Relaxed structures: Fm-3m Ni(111) on Fm-3m YH2(111)

9 cells of Ni(111) on 4 of YH2(111), with [01-1] along [10-1]; the film is strained by −0.2% and −0.2% in the plane and +0.2% along its normal. The learned potential PET-MAD placed the film on the substrate, for up to three pairs of terminations. DFT then relaxed up to 6 Å on each side of the interface, with the rest of the substrate held and the rest of the film rigid, and the same atoms of each slab alone.

The strained slab of Fm-3m Ni(111) alone (Ni54), relaxed in r2SCAN+rVV10:
54
Lattice="7.342 0 0 -3.671 6.3584 0 0 0 23.04" pbc="T T F"
Ni -0.004 2.108 6.52
Ni 2.443 2.108 6.52
Ni 4.89 2.108 6.52
Ni -1.228 4.227 6.52
Ni 1.219 4.227 6.52
Ni 3.667 4.227 6.52
Ni -2.452 6.347 6.52
Ni -0.004 6.347 6.52
Ni 2.443 6.347 6.52
Ni -0.004 0.695 8.506
Ni 2.443 0.695 8.506
Ni 4.891 0.695 8.506
Ni -1.228 2.814 8.506
Ni 1.22 2.814 8.506
Ni 3.667 2.814 8.506
Ni -2.451 4.934 8.506
Ni -0.004 4.934 8.506
Ni 2.443 4.934 8.506
Ni 1.216 1.403 10.511
Ni 3.663 1.403 10.511
Ni 6.111 1.403 10.511
Ni -0.008 3.523 10.511
Ni 2.44 3.523 10.511
Ni 4.887 3.523 10.511
Ni -1.231 5.642 10.511
Ni 1.216 5.642 10.511
Ni 3.663 5.642 10.511
Ni -0.009 2.11 12.524
Ni 2.439 2.11 12.524
Ni 4.886 2.11 12.524
Ni -1.232 4.23 12.524
Ni 1.215 4.23 12.524
Ni 3.662 4.23 12.524
Ni -2.456 6.349 12.524
Ni -0.009 6.349 12.524
Ni 2.439 6.349 12.524
Ni -0.009 0.697 14.532
Ni 2.439 0.697 14.532
Ni 4.886 0.697 14.532
Ni -1.232 2.817 14.532
Ni 1.215 2.817 14.532
Ni 3.662 2.817 14.532
Ni -2.456 4.936 14.532
Ni -0.009 4.936 14.532
Ni 2.439 4.936 14.532
Ni 1.215 1.404 16.54
Ni 3.662 1.404 16.54
Ni 6.11 1.404 16.54
Ni -0.009 3.523 16.54
Ni 2.439 3.523 16.54
Ni 4.886 3.523 16.54
Ni -1.232 5.643 16.54
Ni 1.215 5.643 16.54
Ni 3.662 5.643 16.54
